Relaxed structures from a DFT study of P on Si's site next to interstitial O in Si3N4 (P63/m)

They can include metastable forms and reference structures, such as a clean host or a free molecule. Learned potentials proposed many of the starting structures, and made any amorphous part.

A periodic cell (N96OPSi71, charge +1), relaxed in HSE06:
169
Lattice="0 -13.1593 0 11.3963 -6.5797 0 -3.7988 6.5797 11.6104" pbc="T T T"
N 8.629 -15.343 0.726
Si 5.39 -14.683 0.722
Si 10.02 -14.31 0.719
N 5.198 -12.962 0.72
N 1.374 -11.192 0.717
N 8.971 -11.19 0.726
Si -0.195 -10.477 0.713
Si 7.386 -10.486 0.726
N 0.008 -8.772 0.739
N 4.827 -8.764 0.721
N 7.603 -8.766 0.73
Si 1.603 -8.092 0.723
Si 9.197 -8.098 0.727
Si 6.219 -7.733 0.721
N 1.412 -6.374 0.728
N 9.051 -6.36 0.744
N 5.178 -4.605 0.726
Si 3.591 -3.906 0.721
N 1.021 -2.173 0.728
N 3.799 -2.192 0.726
Si 2.42 -1.154 0.723
Si 2.229 -11.645 2.141
Si 7.81 -15.825 2.173
N 6.23 -15.13 2.174
N 2.38 -13.358 2.179
N 9.997 -13.363 2.172
Si 5.178 -12.025 2.173
Si 9.809 -11.634 2.172
N 3.802 -10.97 2.179
N 6.576 -11.01 2.169
Si 4.028 -9.255 2.172
N 10.024 -8.574 2.174
N 2.444 -8.543 2.173
N 6.172 -6.787 2.171
Si 1.385 -5.418 2.172
Si 8.956 -5.448 2.209
Si 6.012 -5.063 2.174
N 0.005 -4.388 2.18
N 2.788 -4.406 2.175
N 7.612 -4.381 2.183
Si 0.219 -2.676 2.178
N 10.433 -17.547 2.262
N 8.628 -15.336 3.624
Si 5.398 -14.692 3.63
Si 9.998 -14.293 3.619
N 5.193 -12.972 3.625
N 8.97 -11.202 3.627
N 1.359 -11.132 3.596
Si 7.368 -10.535 3.63
P -0.1 -10.381 3.551
N 0.039 -8.763 3.577
N 4.818 -8.753 3.628
N 7.566 -8.831 3.631
Si 9.153 -8.182 3.609
Si 1.658 -8.055 3.624
Si 6.227 -7.742 3.621
N 8.807 -6.487 3.565
N 1.411 -6.361 3.631
N 5.186 -4.603 3.629
Si 3.595 -3.903 3.625
N 1.015 -2.164 3.631
N 3.801 -2.19 3.628
Si 2.42 -1.151 3.629
N -0.824 -10.672 4.993
Si 5.158 -12.032 5.078
Si 2.207 -11.625 5.094
N 3.79 -10.967 5.062
N 6.57 -11.041 5.078
Si 4.022 -9.254 5.08
N 2.437 -8.537 5.08
N -1.388 -6.786 5.072
N 6.215 -6.789 5.08
Si 8.781 -5.712 5.103
Si 1.386 -5.4 5.081
Si -1.583 -5.056 5.076
Si 6.008 -5.059 5.082
N 0 -4.374 5.077
N 2.789 -4.397 5.074
N 7.644 -4.423 5.085
Si 0.201 -2.655 5.082
Si 7.84 -2.697 5.084
N -1.401 -1.976 5.086
N 6.245 -1.997 5.079
N 2.375 -0.184 5.07
O -0.941 1.082 5.152
N 8.639 -15.341 6.533
N 5.19 -12.969 6.532
N 1.395 -11.154 6.54
N 8.97 -11.204 6.527
Si 7.366 -10.545 6.53
N 4.817 -8.759 6.528
N 7.56 -8.843 6.532
Si 1.633 -8.048 6.541
Si -1.379 -7.707 6.542
Si 6.227 -7.746 6.54
N 1.438 -6.341 6.528
N 5.178 -4.606 6.528
Si 3.59 -3.902 6.529
N 1.014 -2.162 6.529
N 3.798 -2.188 6.52
Si 5.396 -1.532 6.529
Si 2.418 -1.146 6.527
Si -0.133 -10.376 6.579
N 0.037 -8.688 6.564
Si 9.143 -8.189 6.563
N 8.768 -6.507 6.623
N -1.022 2.168 7.937
Si 5.171 -12.024 7.989
N 3.803 -10.97 7.984
N 6.578 -11.02 7.994
Si 4.02 -9.256 7.985
N 2.445 -8.535 7.985
N -1.418 -6.773 7.992
N 6.155 -6.792 7.988
Si 1.388 -5.414 7.988
Si -1.589 -5.052 7.984
Si 6.003 -5.067 7.986
N 0.004 -4.385 7.982
N 2.786 -4.395 7.984
N 7.594 -4.388 7.984
Si 0.218 -2.673 7.983
Si 7.815 -2.676 7.986
N -1.377 -1.999 7.995
N 6.233 -1.968 7.982
N 2.392 -0.202 7.979
Si -2.443 1.131 7.979
Si 2.218 1.518 7.992
Si 7.383 -10.486 9.433
N 0.001 -8.78 9.425
N 4.826 -8.77 9.439
N 7.596 -8.772 9.436
Si 1.594 -8.1 9.433
Si -1.377 -7.734 9.435
Si 6.212 -7.734 9.435
N 1.409 -6.376 9.431
N -2.428 -4.605 9.434
N 5.173 -4.608 9.436
Si 3.591 -3.904 9.436
N 1.022 -2.17 9.432
N 3.803 -2.191 9.433
Si -2.207 -1.522 9.44
Si 5.394 -1.524 9.436
Si 2.424 -1.152 9.432
N -2.378 0.204 9.441
N 5.202 0.198 9.446
N 1.368 1.967 9.431
Si -0.221 2.663 9.424
N -2.774 4.4 9.435
Si 5.179 -12.008 10.892
N 3.799 -10.972 10.891
N 6.578 -10.982 10.899
Si 4.012 -9.259 10.885
N 2.43 -8.552 10.884
N -1.407 -6.785 10.885
N 6.192 -6.784 10.885
Si 1.383 -5.429 10.883
Si -1.585 -5.063 10.87
Si 6.008 -5.058 10.885
N 0.002 -4.389 10.884
N 2.781 -4.405 10.885
N 7.6 -4.388 10.888
Si 0.217 -2.675 10.881
Si 7.813 -2.674 10.886
N -1.369 -1.973 10.889
N 6.23 -1.968 10.887
N 2.394 -0.203 10.883
Si -2.418 1.153 10.886
Si 2.207 1.519 10.884
N -1.017 2.172 10.88

A periodic cell (N96OPSi71, net moment 1 μB), relaxed in HSE06:
169
Lattice="0 -13.1593 0 11.3963 -6.5797 0 -3.7988 6.5797 11.6104" pbc="T T T"
N 8.62 -15.331 0.708
Si 5.393 -14.681 0.72
Si 10.021 -14.315 0.698
N 5.207 -12.958 0.72
N 1.37 -11.199 0.725
N 8.968 -11.189 0.721
Si -0.21 -10.487 0.718
Si 7.384 -10.49 0.743
N -0.001 -8.776 0.697
N 4.804 -8.772 0.745
Si 1.585 -8.102 0.722
Si 9.189 -8.09 0.742
N 1.408 -6.378 0.728
N 8.99 -6.37 0.728
N 5.176 -4.559 0.723
Si 3.572 -3.893 0.73
N 1.022 -2.175 0.723
N 3.799 -2.184 0.724
Si 2.418 -1.151 0.726
N 7.586 -8.759 0.839
Si 6.183 -7.733 0.812
N 10.387 -17.561 2.172
Si 7.824 -15.816 2.169
N 6.238 -15.12 2.168
N 2.381 -13.375 2.182
N 9.995 -13.379 2.151
Si 5.181 -12.031 2.181
Si 2.193 -11.659 2.18
Si 9.812 -11.66 2.169
N 3.793 -11.001 2.187
N 6.58 -11.01 2.18
Si 3.974 -9.304 2.165
N 2.402 -8.589 2.168
N 10.048 -8.525 2.174
Si 1.37 -5.429 2.184
Si 8.993 -5.423 2.18
Si 6.014 -4.965 2.176
N -0.006 -4.383 2.166
N 2.76 -4.384 2.175
N 7.622 -4.379 2.16
Si 0.221 -2.676 2.178
N 6.028 -6.738 2.254
N 8.627 -15.328 3.625
Si 5.387 -14.708 3.628
Si 10.038 -14.309 3.621
N 5.206 -12.979 3.628
N 8.971 -11.279 3.624
N 1.366 -11.209 3.632
Si -0.205 -10.483 3.628
Si 7.407 -10.537 3.626
N 0.01 -8.777 3.623
N 4.833 -8.822 3.626
N 7.675 -8.836 3.629
Si 1.6 -8.081 3.626
Si 9.221 -8.082 3.63
P 5.17 -7.196 3.627
O 3.843 -6.544 3.628
N 1.278 -6.376 3.629
N 9.03 -6.363 3.628
N 5.263 -4.408 3.628
Si 3.585 -3.923 3.63
N 1.019 -2.179 3.633
N 3.79 -2.197 3.633
Si 2.418 -1.162 3.636
N 6.028 -6.738 5.001
Si 5.181 -12.031 5.074
Si 2.193 -11.66 5.084
N 3.793 -11.001 5.07
N 6.58 -11.011 5.072
Si 3.975 -9.304 5.087
N 2.402 -8.589 5.083
N -1.403 -6.799 5.089
Si 1.371 -5.428 5.073
Si 8.993 -5.423 5.076
Si -1.584 -5.08 5.079
Si 6.014 -4.966 5.08
N -0.005 -4.383 5.093
N 2.761 -4.383 5.085
N 7.621 -4.38 5.092
Si 0.222 -2.675 5.088
Si 7.824 -2.658 5.081
N 6.237 -1.961 5.089
N -1.347 -1.945 5.086
N 2.382 -0.216 5.092
N -1.009 2.177 5.083
N 7.586 -8.759 6.419
Si 6.183 -7.733 6.442
N 8.618 -15.331 6.541
N 5.207 -12.958 6.535
N 1.37 -11.203 6.54
N 8.97 -11.186 6.527
Si -0.21 -10.488 6.537
Si 7.384 -10.49 6.509
N -0.001 -8.777 6.543
N 4.806 -8.774 6.506
Si 1.585 -8.102 6.529
Si 9.189 -8.09 6.517
Si -1.376 -7.736 6.538
N 1.41 -6.377 6.529
N 8.988 -6.371 6.527
N 5.175 -4.559 6.533
Si 3.572 -3.892 6.531
N 1.023 -2.172 6.545
N 3.799 -2.183 6.547
Si 5.393 -1.521 6.538
Si 2.419 -1.15 6.552
N 6.177 -6.788 7.917
Si 5.178 -12.003 7.979
N 3.797 -10.966 7.977
N 6.577 -10.974 7.968
Si 4.006 -9.252 7.973
N 2.425 -8.548 7.979
N -1.408 -6.781 7.986
Si 1.378 -5.425 7.98
Si -1.593 -5.057 7.981
Si 6.001 -5.057 7.969
N -0.002 -4.384 7.989
N 2.777 -4.399 7.987
N 7.592 -4.386 7.986
Si 0.209 -2.669 7.988
Si 7.806 -2.671 7.989
N -1.383 -1.968 7.974
N 6.224 -1.966 7.994
N 2.394 -0.206 8.011
Si -2.426 1.156 7.983
Si 2.207 1.516 7.992
N -1.021 2.169 7.985
Si 7.383 -10.484 9.423
N -0.001 -8.773 9.434
N 7.594 -8.769 9.392
N 4.817 -8.75 9.416
Si 1.589 -8.096 9.43
Si -1.381 -7.732 9.436
Si 6.215 -7.726 9.39
N 1.411 -6.37 9.434
N -2.429 -4.608 9.432
N 5.165 -4.617 9.425
Si 3.585 -3.905 9.439
N 1.012 -2.164 9.444
Si -2.212 -1.516 9.427
Si 5.388 -1.514 9.442
N -2.397 0.206 9.433
N 5.206 0.209 9.433
N 1.369 1.961 9.442
Si -0.214 2.671 9.438
N -2.785 4.409 9.439
N 3.796 -2.189 9.473
Si 2.416 -1.148 9.474
Si 5.174 -12.001 10.883
N 3.795 -10.964 10.876
N 6.577 -10.985 10.877
Si 4.011 -9.249 10.871
N 2.43 -8.544 10.876
N -1.409 -6.782 10.885
N 6.191 -6.785 10.853
Si 1.379 -5.423 10.886
Si -1.593 -5.061 10.884
Si 6.004 -5.061 10.877
N -0.003 -4.385 10.889
N 2.778 -4.392 10.895
N 7.594 -4.386 10.883
Si 0.205 -2.672 10.889
Si 7.805 -2.672 10.891
N -1.378 -1.969 10.879
N 6.214 -1.97 10.897
N 2.381 -0.209 10.948
Si -2.423 1.152 10.889
Si 2.204 1.523 10.897
N -1.022 2.173 10.887

A periodic cell (N96OPSi71, charge -1), relaxed in HSE06:
169
Lattice="0 -13.1593 0 11.3963 -6.5797 0 -3.7988 6.5797 11.6104" pbc="T T T"
N 8.622 -15.33 0.708
Si 5.395 -14.68 0.721
Si 10.024 -14.311 0.703
N 5.205 -12.96 0.719
N 1.37 -11.201 0.725
N 8.967 -11.189 0.722
Si -0.21 -10.488 0.72
Si 7.38 -10.481 0.746
N 0.001 -8.776 0.704
N 4.807 -8.77 0.745
N 7.587 -8.76 0.732
Si 1.588 -8.103 0.724
Si 9.186 -8.1 0.745
N 1.409 -6.379 0.728
N 8.988 -6.373 0.728
N 5.179 -4.558 0.721
Si 3.575 -3.896 0.73
N 1.029 -2.182 0.721
N 3.801 -2.186 0.722
Si 2.418 -1.155 0.726
Si 6.201 -7.741 0.802
N 10.387 -17.56 2.172
Si 7.827 -15.821 2.169
N 6.241 -15.12 2.167
N 2.379 -13.378 2.181
N 9.997 -13.376 2.153
Si 5.198 -12.024 2.182
Si 2.197 -11.662 2.18
Si 9.8 -11.65 2.18
N 3.794 -11.005 2.184
N 6.579 -11.004 2.178
Si 3.982 -9.308 2.166
N 2.405 -8.591 2.168
N 10.052 -8.514 2.171
N 6.037 -6.741 2.243
Si 1.366 -5.425 2.184
Si 8.996 -5.437 2.188
Si 6.019 -4.974 2.174
N -0.008 -4.381 2.164
N 2.766 -4.391 2.174
N 7.625 -4.381 2.157
Si 0.206 -2.666 2.179
N 8.63 -15.329 3.625
Si 5.389 -14.704 3.628
Si 10.039 -14.306 3.621
N 5.205 -12.979 3.628
N 8.959 -11.275 3.625
N 1.367 -11.211 3.631
Si -0.206 -10.484 3.628
Si 7.406 -10.424 3.627
N 0.012 -8.776 3.625
N 4.833 -8.834 3.627
N 7.659 -8.816 3.629
Si 1.606 -8.081 3.626
Si 9.132 -8.126 3.63
P 5.203 -7.215 3.627
O 3.873 -6.558 3.628
N 1.287 -6.375 3.628
N 9.037 -6.367 3.628
N 5.27 -4.411 3.628
Si 3.591 -3.928 3.629
N 1.024 -2.187 3.633
N 3.794 -2.201 3.63
Si 2.416 -1.169 3.635
N 6.037 -6.742 5.012
Si 5.198 -12.024 5.074
Si 2.197 -11.663 5.082
N 3.793 -11.005 5.072
N 6.579 -11.005 5.075
Si 3.982 -9.308 5.088
N 2.405 -8.591 5.084
N -1.399 -6.796 5.088
Si 1.366 -5.424 5.072
Si 8.996 -5.437 5.068
Si -1.596 -5.069 5.069
Si 6.018 -4.974 5.082
N -0.007 -4.381 5.095
N 2.766 -4.39 5.084
N 7.625 -4.382 5.095
Si 0.207 -2.666 5.086
Si 7.826 -2.663 5.08
N 6.24 -1.96 5.088
N -1.343 -1.934 5.089
N 2.38 -0.22 5.09
N -1.01 2.179 5.083
N 8.621 -15.331 6.54
N 5.204 -12.96 6.536
N 1.371 -11.203 6.537
N 8.967 -11.187 6.528
Si -0.21 -10.489 6.534
Si 7.379 -10.481 6.507
N 0 -8.777 6.545
N 4.808 -8.771 6.508
N 7.587 -8.761 6.525
Si 1.588 -8.102 6.527
Si 9.187 -8.101 6.515
Si -1.374 -7.733 6.535
Si 6.202 -7.741 6.452
N 1.41 -6.378 6.528
N 8.987 -6.374 6.529
N 5.178 -4.558 6.534
Si 3.575 -3.894 6.529
N 1.029 -2.18 6.546
N 3.801 -2.185 6.54
Si 5.395 -1.52 6.536
Si 2.419 -1.154 6.549
N 6.172 -6.784 7.926
Si 5.18 -12.005 7.979
N 3.798 -10.966 7.978
N 6.578 -10.983 7.975
Si 4.011 -9.252 7.972
N 2.427 -8.548 7.979
N -1.406 -6.781 7.985
Si 1.378 -5.426 7.978
Si -1.594 -5.055 7.976
Si 6.001 -5.056 7.973
N 0 -4.385 7.991
N 2.78 -4.406 7.984
N 7.594 -4.386 7.987
Si 0.211 -2.669 7.987
Si 7.809 -2.672 7.987
N -1.374 -1.965 7.98
N 6.228 -1.963 7.991
N 2.392 -0.206 8.007
Si -2.427 1.151 7.979
Si 2.209 1.516 7.989
N -1.02 2.168 7.985
Si 7.382 -10.485 9.425
N 0.001 -8.774 9.434
N 7.595 -8.769 9.421
N 4.82 -8.749 9.417
Si 1.591 -8.097 9.43
Si -1.379 -7.732 9.434
Si 6.22 -7.724 9.395
N 1.408 -6.374 9.432
N -2.428 -4.608 9.433
N 5.168 -4.613 9.428
Si 3.585 -3.905 9.438
N 1.018 -2.168 9.445
N 3.798 -2.19 9.443
Si -2.209 -1.52 9.428
Si 5.389 -1.517 9.441
N -2.396 0.204 9.433
N 5.202 0.207 9.435
N 1.371 1.965 9.439
Si -0.214 2.67 9.436
N -2.779 4.406 9.437
Si 2.42 -1.148 9.47
Si 5.173 -12.006 10.888
N 3.796 -10.963 10.874
N 6.578 -10.988 10.88
Si 4.014 -9.25 10.872
N 2.432 -8.544 10.876
N -1.408 -6.783 10.884
N 6.191 -6.782 10.857
Si 1.382 -5.425 10.886
Si -1.591 -5.061 10.883
Si 6.003 -5.057 10.883
N -0.001 -4.386 10.888
N 2.78 -4.401 10.889
N 7.596 -4.387 10.881
Si 0.21 -2.672 10.891
Si 7.807 -2.671 10.89
N -1.373 -1.968 10.882
N 6.223 -1.965 10.891
N 2.375 -0.205 10.939
Si -2.424 1.151 10.888
Si 2.205 1.523 10.895
N -1.019 2.169 10.886

A periodic cell (N96OPSi71, charge +1), relaxed in DD-r2SCAN (24.8% exact exchange):
169
Lattice="0 -13.1054 0 11.3496 -6.5527 0 -3.7832 6.5527 11.5686" pbc="T T T"
N 8.589 -15.277 0.724
Si 5.364 -14.616 0.72
Si 9.974 -14.249 0.717
N 5.174 -12.903 0.718
N 1.367 -11.143 0.715
N 8.934 -11.142 0.724
Si -0.194 -10.431 0.711
Si 7.356 -10.439 0.724
N 0.005 -8.732 0.737
N 4.802 -8.725 0.719
N 7.569 -8.727 0.728
Si 1.592 -8.052 0.721
Si 9.156 -8.059 0.725
Si 6.188 -7.699 0.72
N 1.403 -6.342 0.727
N 9.01 -6.328 0.742
N 5.156 -4.583 0.724
Si 3.577 -3.887 0.719
N 1.012 -2.162 0.726
N 3.781 -2.179 0.725
Si 2.406 -1.148 0.722
Si 2.217 -11.596 2.134
Si 7.773 -15.756 2.166
N 6.2 -15.062 2.167
N 2.368 -13.302 2.172
N 9.953 -13.307 2.165
Si 5.156 -11.969 2.166
Si 9.767 -11.585 2.165
N 6.549 -10.959 2.162
N 3.783 -10.921 2.172
Si 4.006 -9.213 2.165
N 2.429 -8.503 2.166
N 9.978 -8.534 2.167
N 6.144 -6.758 2.164
Si 1.378 -5.39 2.165
Si 8.918 -5.419 2.201
Si 5.986 -5.041 2.167
N 0.002 -4.366 2.172
N 2.777 -4.384 2.168
N 7.578 -4.359 2.174
Si 0.212 -2.66 2.171
N 10.39 -17.47 2.255
P -0.101 -10.335 3.539
N 8.59 -15.272 3.612
Si 5.372 -14.626 3.618
Si 9.952 -14.232 3.607
N 5.17 -12.912 3.613
N 8.932 -11.153 3.614
N 1.352 -11.082 3.585
Si 7.338 -10.487 3.618
N 7.533 -8.789 3.618
N 0.035 -8.724 3.566
N 4.793 -8.717 3.615
Si 9.111 -8.139 3.596
Si 1.647 -8.016 3.611
Si 6.195 -7.709 3.609
N 8.771 -6.451 3.553
N 1.401 -6.329 3.619
N 5.167 -4.581 3.618
Si 3.581 -3.884 3.613
N 1.006 -2.153 3.618
N 3.783 -2.177 3.615
Si 2.406 -1.145 3.617
N 3.772 -10.919 5.044
N -0.819 -10.631 4.977
Si 5.137 -11.975 5.06
Si 2.196 -11.577 5.077
N 6.542 -10.988 5.061
Si 3.999 -9.213 5.062
N 2.422 -8.497 5.062
N -1.385 -6.756 5.054
N 6.181 -6.761 5.062
Si 8.762 -5.678 5.083
Si 1.378 -5.372 5.063
Si -1.579 -5.034 5.059
Si 5.986 -5.039 5.064
N -0.003 -4.351 5.06
N 2.778 -4.374 5.056
N 7.616 -4.403 5.067
Si 7.803 -2.683 5.066
Si 0.194 -2.639 5.064
N -1.4 -1.96 5.068
N 6.215 -1.984 5.062
N 2.363 -0.182 5.053
O -0.916 1.064 5.122
N 8.6 -15.276 6.51
N 5.167 -12.909 6.509
N 8.933 -11.155 6.504
N 1.39 -11.105 6.518
Si 7.336 -10.495 6.508
N 7.527 -8.8 6.51
N 0.033 -8.651 6.538
N 4.792 -8.722 6.506
Si 9.102 -8.145 6.54
Si 1.621 -8.009 6.517
Si -1.378 -7.674 6.518
Si 6.194 -7.712 6.516
N 1.427 -6.309 6.505
N 5.158 -4.584 6.505
Si 3.577 -3.883 6.506
N 1.005 -2.151 6.506
N 3.781 -2.175 6.497
Si 5.371 -1.519 6.506
Si 2.404 -1.14 6.504
Si -0.132 -10.332 6.557
N 8.737 -6.468 6.597
N -1.018 2.163 7.909
Si 5.149 -11.969 7.961
N 6.55 -10.968 7.965
N 3.785 -10.921 7.957
Si 3.997 -9.214 7.957
N 2.429 -8.495 7.957
N 6.129 -6.763 7.959
N -1.414 -6.744 7.963
Si 1.381 -5.386 7.96
Si -1.584 -5.03 7.956
Si 5.976 -5.044 7.958
N 0.001 -4.363 7.953
N 2.775 -4.373 7.955
N 7.56 -4.365 7.957
Si 0.211 -2.657 7.955
Si 7.778 -2.66 7.958
N -1.376 -1.985 7.966
N 6.203 -1.954 7.954
N 2.379 -0.2 7.951
Si -2.435 1.133 7.952
Si 2.207 1.513 7.964
Si 7.352 -10.44 9.4
N -0.002 -8.74 9.391
N 4.801 -8.731 9.406
N 7.562 -8.732 9.403
Si 1.584 -8.06 9.4
Si -1.376 -7.701 9.401
Si 6.182 -7.7 9.402
N 1.4 -6.343 9.398
N -2.419 -4.583 9.4
N 5.151 -4.586 9.403
Si 3.576 -3.884 9.403
N 1.013 -2.159 9.399
N 3.784 -2.178 9.399
Si -2.202 -1.509 9.406
Si 5.368 -1.511 9.402
Si 2.41 -1.146 9.398
N -2.372 0.21 9.408
N 5.179 0.204 9.413
N 1.362 1.962 9.398
Si -0.219 2.656 9.391
N -2.767 4.385 9.402
Si 3.99 -9.216 10.847
N 2.415 -8.511 10.846
N -1.404 -6.755 10.847
N 6.164 -6.754 10.846
Si 1.376 -5.401 10.845
Si -1.58 -5.041 10.832
Si 5.982 -5.036 10.846
N -0.001 -4.367 10.846
N 2.768 -4.381 10.847
N 7.566 -4.366 10.85
Si 0.211 -2.66 10.842
Si 7.775 -2.659 10.848
N 6.2 -1.955 10.848
N 2.381 -0.201 10.845
Si -2.409 1.155 10.848
Si 2.196 1.514 10.846
N -1.014 2.169 10.842
Si 5.157 -11.953 10.853
N 3.781 -10.923 10.852
N 6.55 -10.931 10.86
N -1.369 -1.959 10.85

A periodic cell (N96OPSi71, net moment 1 μB), relaxed in DD-r2SCAN (24.8% exact exchange):
169
Lattice="0 -13.1054 0 11.3496 -6.5527 0 -3.7832 6.5527 11.5686" pbc="T T T"
N 8.582 -15.269 0.706
Si 5.37 -14.618 0.717
Si 9.979 -14.258 0.697
N 5.185 -12.902 0.717
N 1.366 -11.154 0.723
N 8.934 -11.144 0.718
Si -0.207 -10.444 0.716
Si 7.356 -10.446 0.739
N -0.001 -8.74 0.696
N 4.782 -8.737 0.743
Si 1.578 -8.066 0.721
Si 9.15 -8.054 0.739
N 1.403 -6.349 0.726
N 8.953 -6.341 0.725
N 5.157 -4.542 0.721
Si 3.561 -3.878 0.728
N 1.016 -2.167 0.721
N 3.783 -2.175 0.721
Si 2.407 -1.149 0.724
N 7.555 -8.723 0.833
Si 6.157 -7.703 0.809
N 9.954 -13.326 2.144
N 10.346 -17.487 2.165
Si 7.789 -15.75 2.161
N 6.21 -15.056 2.16
N 2.371 -13.322 2.174
Si 5.161 -11.979 2.172
Si 2.184 -11.614 2.173
Si 9.773 -11.614 2.161
N 3.776 -10.956 2.178
N 6.554 -10.963 2.172
Si 3.956 -9.266 2.157
N 2.391 -8.552 2.162
N 10.004 -8.488 2.167
N 6.005 -6.713 2.247
Si 1.367 -5.405 2.177
Si 8.957 -5.398 2.172
Si 5.991 -4.947 2.169
N -0.006 -4.365 2.159
N 2.752 -4.365 2.168
N 7.59 -4.36 2.153
Si 0.217 -2.664 2.17
N 8.589 -15.265 3.612
Si 5.365 -14.643 3.616
Si 9.994 -14.252 3.608
N 5.185 -12.921 3.615
N 1.362 -11.164 3.619
N 8.936 -11.232 3.611
Si 7.376 -10.498 3.613
Si -0.203 -10.441 3.615
N 4.811 -8.788 3.613
N 7.646 -8.802 3.617
N 0.009 -8.741 3.61
Si 1.592 -8.045 3.613
Si 9.185 -8.043 3.617
P 5.152 -7.172 3.614
O 3.832 -6.521 3.615
N 1.275 -6.347 3.616
N 8.991 -6.334 3.615
N 5.243 -4.393 3.615
Si 3.573 -3.905 3.617
N 1.013 -2.172 3.62
N 3.775 -2.186 3.62
Si 2.406 -1.159 3.624
N 6.005 -6.713 4.983
Si 5.161 -11.979 5.057
Si 2.185 -11.615 5.066
N 3.776 -10.956 5.053
N 6.555 -10.964 5.055
Si 3.956 -9.267 5.069
N 2.391 -8.552 5.064
N -1.397 -6.773 5.07
Si 1.367 -5.404 5.054
Si 8.956 -5.398 5.059
Si -1.577 -5.061 5.061
Si 5.99 -4.947 5.062
N -0.005 -4.364 5.075
N 2.752 -4.364 5.066
N 7.589 -4.361 5.074
Si 0.218 -2.663 5.07
Si 7.788 -2.645 5.064
N 6.209 -1.951 5.071
N -1.345 -1.935 5.068
N 2.372 -0.217 5.074
N -1.004 2.17 5.065
N 7.555 -8.723 6.398
Si 6.157 -7.703 6.42
N 8.58 -15.269 6.518
N 5.185 -12.903 6.512
N 1.366 -11.157 6.516
N 8.935 -11.141 6.504
Si -0.207 -10.445 6.513
Si 7.356 -10.446 6.487
N -0.001 -8.741 6.519
N 4.784 -8.739 6.483
Si 1.578 -8.066 6.505
Si 9.15 -8.054 6.495
Si -1.372 -7.706 6.514
N 1.405 -6.348 6.506
N 8.951 -6.342 6.505
N 5.155 -4.543 6.509
Si 3.561 -3.877 6.507
N 1.016 -2.165 6.522
N 3.783 -2.174 6.523
Si 5.369 -1.512 6.515
Si 2.407 -1.148 6.528
N 3.781 -10.92 7.949
N 6.552 -10.928 7.94
Si 3.987 -9.213 7.945
N 6.152 -6.763 7.889
Si 5.977 -5.039 7.941
N -1.379 -1.959 7.946
Si 5.158 -11.951 7.951
N 2.412 -8.512 7.951
N -1.402 -6.756 7.957
Si 1.374 -5.401 7.951
Si -1.585 -5.039 7.952
N -0.002 -4.365 7.96
N 2.767 -4.38 7.958
N 7.561 -4.368 7.957
Si 0.205 -2.658 7.959
Si 7.772 -2.66 7.96
N 6.196 -1.957 7.965
N 2.384 -0.207 7.982
Si -2.415 1.153 7.955
Si 2.199 1.507 7.963
N -1.015 2.162 7.957
Si 7.356 -10.441 9.39
N -0.001 -8.737 9.401
N 4.796 -8.715 9.383
N 7.563 -8.732 9.361
Si 1.582 -8.06 9.396
Si -1.377 -7.702 9.402
Si 6.188 -7.696 9.357
N 1.404 -6.342 9.399
N -2.418 -4.59 9.399
N 5.146 -4.599 9.392
Si 3.573 -3.889 9.404
N 1.006 -2.157 9.411
N 3.781 -2.18 9.437
Si -2.204 -1.507 9.394
Si 5.364 -1.505 9.408
Si 2.404 -1.145 9.439
N -2.387 0.207 9.4
N 5.184 0.211 9.4
N 1.366 1.952 9.408
Si -0.211 2.66 9.404
N -2.775 4.39 9.406
Si 5.154 -11.95 10.845
N 3.78 -10.919 10.837
N 6.552 -10.938 10.838
Si 3.992 -9.21 10.833
N 2.417 -8.507 10.837
N -1.403 -6.757 10.846
N 6.166 -6.759 10.815
Si 1.375 -5.399 10.847
Si -1.586 -5.043 10.845
Si 5.98 -5.042 10.838
N 7.562 -4.368 10.844
Si 0.201 -2.66 10.85
N -1.374 -1.96 10.841
N -1.016 2.166 10.849
N -0.003 -4.367 10.85
N 2.768 -4.373 10.855
Si 7.77 -2.661 10.851
N 6.186 -1.96 10.858
N 2.372 -0.21 10.908
Si -2.411 1.15 10.85
Si 2.196 1.514 10.858
